Relaxed surfaces of Ba2CrS4 (Pnma)

Miller indices refer to the conventional cell with roughly a = 8.9 Å, b = 6.8 Å, c = 12.2 Å. A slab's termination, or an adsorbate's site, needn't be the most stable one. Unless it was free, the lattice is the bulk crystal's, which may come from another functional.

A (010) slab (16 Ba, 8 Cr and 32 S atoms, net moment 16 μB), relaxed in r2SCAN:
56
Lattice="9.0733 0 0 0 12.1962 0 0 0 29.3911" pbc="T T F"
S 6.009 8.008 8.047
S 1.473 10.286 8.047
Cr 6.866 6.908 9.621
Cr 2.329 11.386 9.621
S 1.754 1.306 9.75
S 6.29 4.792 9.75
S 9.037 7.196 9.832
Ba 3.172 7.936 9.775
Ba 7.708 10.359 9.775
S 4.5 11.099 9.832
Ba 4.664 2.105 9.972
Ba 0.127 3.993 9.972
S 7.55 1.424 11.012
S 3.013 4.674 11.012
S 6.058 7.91 11.42
S 1.521 10.385 11.42
Cr 6.641 0.84 12.898
Cr 2.104 5.258 12.898
Ba 1.182 0.901 12.995
S 4.484 1.207 13.02
S 9.021 4.891 13.02
Ba 5.719 5.197 12.995
S 2.758 7.315 13.129
Ba 8.822 8.167 13.124
Ba 4.286 10.127 13.124
S 7.295 10.979 13.129
S 7.566 1.851 14.556
S 3.029 4.247 14.556
S 6.044 7.949 14.835
S 1.507 10.345 14.835
S 1.779 1.217 16.262
Ba 4.788 2.069 16.268
Ba 0.251 4.029 16.268
S 6.315 4.881 16.262
Ba 3.355 6.999 16.396
S 0.052 7.305 16.371
S 4.589 10.989 16.371
Ba 7.891 11.295 16.396
Cr 6.969 6.938 16.493
Cr 2.432 11.356 16.493
S 7.552 1.812 17.972
S 3.016 4.287 17.972
S 6.06 7.522 18.379
S 1.523 10.773 18.379
Ba 8.946 8.203 19.419
Ba 4.409 10.091 19.419
S 4.573 1.098 19.56
Ba 1.365 1.837 19.616
Ba 5.902 4.261 19.616
S 0.036 5 19.56
S 2.783 7.405 19.641
S 7.32 10.89 19.641
Cr 6.744 0.81 19.77
Cr 2.207 5.288 19.77
S 7.601 1.91 21.344
S 3.064 4.188 21.344
